Relaxed crystal structures

AlN (Pbca), relaxed in r2SCAN:
{"group": "Pbca", "cell": {"a": 6.156, "b": 5.387, "c": 5.227}, "sites": [["Al", "8c", 0.1333, 0.0876, 0.3239], ["N", "8c", 0.1324, 0.4086, 0.1909]]}

AlN (R-3), relaxed in r2SCAN:
{"group": "R-3", "cell": {"a": 12.752, "c": 3.028}, "sites": [["Al", "18f", 0.246, 0.1952, 0.2326], ["N", "18f", 0.2425, 0.048, 0.257]]}

AlN (Pbam), relaxed in r2SCAN:
{"group": "Pbam", "cell": {"a": 10.767, "b": 5.054, "c": 3.111}, "sites": [["Al", "4g", 0.0875, 0.3183, 0], ["N", "4g", 0.0874, 0.6997, 0], ["N", "4h", 0.1668, 0.1968, 0.5], ["Al", "4h", 0.1658, 0.8209, 0.5]]}

AlN (P63mc), relaxed in LDA:
{"group": "P6_3mc", "cell": {"a": 3.089, "c": 4.944}, "sites": [["Al", "2b", "1/3", "2/3", 0], ["N", "2b", "1/3", "2/3", 0.382]]}

AlN (P42/mnm), relaxed in LDA:
{"group": "P4_2/mnm", "cell": {"a": 5.25, "c": 3.085}, "sites": [["Al", "4g", 0.3229, 0.6771, 0], ["N", "4f", 0.3152, 0.3152, 0]]}
